Relaxed structures from a DFT study of the Pt vacancy on Al-terminated fluorite PtAl2(111)

They can include metastable forms and reference structures, such as a clean host or a free molecule. Learned potentials proposed many of the starting structures, and made any amorphous part.

A slab (Al54Pt26), relaxed in r2SCAN with the first 27 atoms held:
80
Lattice="-6.2638 10.8492 0 -12.5275 0 0 0 0 24" pbc="T T F"
Al -8.352 0 6.5
Al -4.176 0 6.5
Al 0 0 6.5
Al -10.44 3.616 6.5
Al -6.264 3.616 6.5
Al -2.088 3.616 6.5
Al -12.527 7.233 6.5
Al -8.352 7.233 6.5
Al -4.176 7.233 6.5
Pt -12.527 2.411 7.352
Pt -8.352 2.411 7.352
Pt -4.176 2.411 7.352
Pt -14.615 6.027 7.352
Pt -10.44 6.027 7.352
Pt -6.264 6.027 7.352
Pt -16.703 9.644 7.352
Pt -12.527 9.644 7.352
Pt -8.352 9.644 7.352
Al -10.44 1.206 8.205
Al -6.264 1.206 8.205
Al -2.088 1.206 8.205
Al -12.527 4.822 8.205
Al -8.352 4.822 8.205
Al -4.176 4.822 8.205
Al -14.615 8.438 8.205
Al -10.44 8.438 8.205
Al -6.264 8.438 8.205
Al -12.527 2.424 9.88
Al -8.352 2.41 9.881
Al -4.174 2.41 9.881
Al -14.614 6.027 9.869
Al -10.44 6.028 9.869
Al -6.263 6.028 9.881
Al -16.691 9.636 9.88
Al -12.527 9.642 9.869
Al -8.362 9.637 9.88
Pt -10.435 1.207 10.738
Pt -6.263 1.2 10.728
Pt -2.091 1.207 10.737
Pt -8.355 4.824 10.728
Pt -4.171 4.824 10.728
Pt -6.263 8.433 10.737
Pt -12.527 4.841 10.76
Pt -14.598 8.428 10.761
Pt -10.456 8.428 10.759
Al -8.351 0.003 11.543
Al -4.174 0.003 11.543
Al 0.001 0 11.539
Al -10.436 3.613 11.542
Al -2.09 3.613 11.543
Al -8.347 7.231 11.542
Al -4.179 7.231 11.543
Al -6.263 3.616 11.551
Al -12.526 7.232 11.617
Al -10.425 1.212 13.286
Al -6.262 1.229 13.269
Al -2.1 1.212 13.286
Al -12.527 4.838 13.277
Al -8.33 4.809 13.268
Al -4.196 4.809 13.268
Al -14.598 8.428 13.279
Al -10.453 8.43 13.277
Al -6.263 8.422 13.286
Pt 0.001 -0.001 14.066
Pt -14.6 3.633 14.069
Pt -10.453 3.633 14.067
Pt -6.263 3.615 14.08
Pt -16.679 7.236 14.069
Pt -8.373 7.236 14.067
Pt -14.606 10.827 14.068
Pt -10.446 10.827 14.068
Al -14.603 6.032 14.576
Al -10.454 6.035 14.569
Al -12.526 9.628 14.575
Al -12.526 2.397 14.663
Al -8.365 2.401 14.671
Al -4.16 2.402 14.673
Al -6.262 6.043 14.672
Al -16.713 9.65 14.663
Al -8.339 9.65 14.664

A slab (Al54Pt26), relaxed in r2SCAN with the first 27 atoms held:
80
Lattice="-6.2638 10.8492 0 -12.5275 0 0 0 0 24" pbc="T T F"
Al -8.352 0 6.5
Al -4.176 0 6.5
Al 0 0 6.5
Al -10.44 3.616 6.5
Al -6.264 3.616 6.5
Al -2.088 3.616 6.5
Al -12.527 7.233 6.5
Al -8.352 7.233 6.5
Al -4.176 7.233 6.5
Pt -12.527 2.411 7.352
Pt -8.352 2.411 7.352
Pt -4.176 2.411 7.352
Pt -14.615 6.027 7.352
Pt -10.44 6.027 7.352
Pt -6.264 6.027 7.352
Pt -16.703 9.644 7.352
Pt -12.527 9.644 7.352
Pt -8.352 9.644 7.352
Al -10.44 1.206 8.205
Al -6.264 1.206 8.205
Al -2.088 1.206 8.205
Al -12.527 4.822 8.205
Al -8.352 4.822 8.205
Al -4.176 4.822 8.205
Al -14.615 8.438 8.205
Al -10.44 8.438 8.205
Al -6.264 8.438 8.205
Al -12.528 2.43 9.884
Al -8.346 2.439 9.883
Al -4.167 2.406 9.877
Al -14.597 6.032 9.897
Al -6.263 6.028 9.872
Al -10.437 6.055 9.868
Al -16.718 9.607 9.893
Al -12.517 9.628 9.874
Al -8.374 9.625 9.859
Pt -10.443 1.197 10.739
Pt -6.252 1.204 10.727
Pt -2.084 1.19 10.727
Pt -4.164 4.824 10.714
Pt -12.514 4.851 10.736
Pt -8.349 4.877 10.73
Pt -10.437 8.451 10.707
Pt -14.595 8.416 10.752
Pt -6.33 8.402 10.76
Al -14.604 3.616 11.545
Al -10.442 3.613 11.516
Al -6.241 3.618 11.512
Al -4.179 7.223 11.531
Al -14.608 10.842 11.516
Al -6.263 10.842 11.527
Al -10.441 10.823 11.576
Al -12.458 7.26 11.701
Al -8.492 7.265 11.909
Al -8.281 4.682 13.184
Al -6.21 8.405 13.247
Al -10.455 1.186 13.297
Al -6.252 1.262 13.258
Al -2.071 1.255 13.265
Al -12.542 4.796 13.274
Al -4.142 4.803 13.254
Al -14.619 8.364 13.302
Pt -10.516 8.26 13.511
Pt -10.415 3.623 14.038
Pt -14.604 10.813 14.021
Pt -6.314 10.779 14.04
Pt -4.14 0.133 14.065
Pt -14.586 3.613 14.082
Pt -6.259 3.622 14.065
Pt -4.193 7.215 14.072
Al -8.466 9.419 14.205
Al -10.109 6.066 14.306
Al -12.448 9.699 14.432
Al -6.327 6.037 14.504
Al -12.496 7.14 14.53
Al -12.492 2.378 14.649
Al -8.355 2.36 14.662
Al -4.165 2.467 14.7
Al -16.695 9.64 14.653
Al -14.731 5.953 14.835

A slab (Al54Pt26), relaxed in r2SCAN with the first 27 atoms held:
80
Lattice="-6.2638 10.8492 0 -12.5275 0 0 0 0 24" pbc="T T F"
Al -8.352 0 6.5
Al -4.176 0 6.5
Al 0 0 6.5
Al -10.44 3.616 6.5
Al -6.264 3.616 6.5
Al -2.088 3.616 6.5
Al -12.527 7.233 6.5
Al -8.352 7.233 6.5
Al -4.176 7.233 6.5
Pt -12.527 2.411 7.352
Pt -8.352 2.411 7.352
Pt -4.176 2.411 7.352
Pt -14.615 6.027 7.352
Pt -10.44 6.027 7.352
Pt -6.264 6.027 7.352
Pt -16.703 9.644 7.352
Pt -12.527 9.644 7.352
Pt -8.352 9.644 7.352
Al -10.44 1.206 8.205
Al -6.264 1.206 8.205
Al -2.088 1.206 8.205
Al -12.527 4.822 8.205
Al -8.352 4.822 8.205
Al -4.176 4.822 8.205
Al -14.615 8.438 8.205
Al -10.44 8.438 8.205
Al -6.264 8.438 8.205
Al -12.526 2.423 9.881
Al -8.353 2.423 9.882
Al -4.176 2.413 9.879
Al -14.606 6.034 9.887
Al -6.273 6.034 9.887
Al -10.439 6.053 9.864
Al -16.703 9.614 9.895
Al -12.518 9.631 9.869
Al -8.361 9.631 9.869
Pt -10.439 1.2 10.748
Pt -6.261 1.2 10.725
Pt -2.09 1.2 10.725
Pt -12.518 4.847 10.72
Pt -8.361 4.846 10.72
Pt -4.176 4.829 10.724
Pt -10.44 8.452 10.698
Pt -14.576 8.416 10.765
Pt -6.302 8.415 10.766
Al -14.616 3.623 11.526
Al -10.44 3.614 11.542
Al -6.263 3.623 11.526
Al -4.175 7.232 11.544
Al -14.612 10.841 11.528
Al -6.267 10.841 11.528
Al -10.439 10.821 11.574
Al -12.437 7.252 11.7
Al -8.443 7.252 11.7
Al -12.513 4.738 13.22
Al -8.365 4.737 13.219
Al -10.438 1.197 13.3
Al -6.273 1.262 13.254
Al -2.077 1.262 13.254
Al -4.175 4.824 13.263
Al -14.584 8.351 13.31
Al -6.293 8.351 13.311
Pt -10.438 8.325 13.47
Pt -14.589 10.794 14.032
Pt -6.288 10.794 14.031
Pt -4.176 0.171 14.067
Pt -14.602 3.631 14.055
Pt -10.439 3.578 14.054
Pt -6.276 3.632 14.055
Pt -4.174 7.215 14.081
Al -12.43 9.617 14.414
Al -8.448 9.618 14.416
Al -12.147 6.968 14.474
Al -8.732 6.967 14.475
Al -16.702 9.627 14.629
Al -12.53 2.367 14.663
Al -8.348 2.368 14.664
Al -4.176 2.49 14.697
Al -14.601 6.005 14.713
Al -6.277 6.006 14.711
